Relaxed structures from a DFT study of a stack of MoSe2, WSe2 and WSe2 (bottom to top) in AbA BaB AbA stacking; sites lettered from the bottom, anions in capitals, strained to a common lattice

They can include metastable forms, forms that only their symmetry keeps from distorting, and reference structures, such as a clean host or a free molecule. Many lattices were held, and may come from another functional.

A free-standing sheet (1 Mo, 6 Se and 2 W atoms), relaxed in r2SCAN+rVV10:
9
Lattice="2.8604 -1.6514 0 2.8604 1.6514 0 0 0 31" pbc="T T F"
Se 0 0 7.242
Mo 1.907 0 8.902
Se 0 0 10.564
Se 1.907 0 13.824
W 0 0 15.492
Se 1.907 0 17.16
Se 0 0 20.425
W 1.907 0 22.093
Se 0 0 23.76

A free-standing sheet (1 Mo, 6 Se and 2 W atoms), relaxed in rev-vdW-DF2:
9
Lattice="2.8555 -1.6486 0 2.8555 1.6486 0 0 0 31" pbc="T T F"
Se 0 0 7.274
Mo 1.904 0 8.951
Se 0 0 10.63
Se 1.904 0 13.798
W 0 0 15.488
Se 1.904 0 17.177
Se 0 0 20.352
W 1.904 0 22.042
Se 0 0 23.729

A free-standing sheet (1 Mo, 6 Se and 2 W atoms), relaxed in optB86b-vdW:
9
Lattice="2.8534 -1.6474 0 2.8534 1.6474 0 0 0 31" pbc="T T F"
Se 0 0 7.26
Mo 1.902 0 8.937
Se 0 0 10.618
Se 1.902 0 13.797
W 0 0 15.487
Se 1.902 0 17.177
Se 0 0 20.365
W 1.902 0 22.055
Se 0 0 23.743

A free-standing sheet (1 Mo, 6 Se and 2 W atoms), relaxed in LDA:
9
Lattice="2.8144 -1.6249 0 2.8144 1.6249 0 0 0 31" pbc="T T F"
Se 0 0 7.429
Mo 1.876 0 9.088
Se 0 0 10.751
Se 1.876 0 13.81
W 0 0 15.485
Se 1.876 0 17.16
Se 0 0 20.229
W 1.876 0 21.904
Se 0 0 23.575
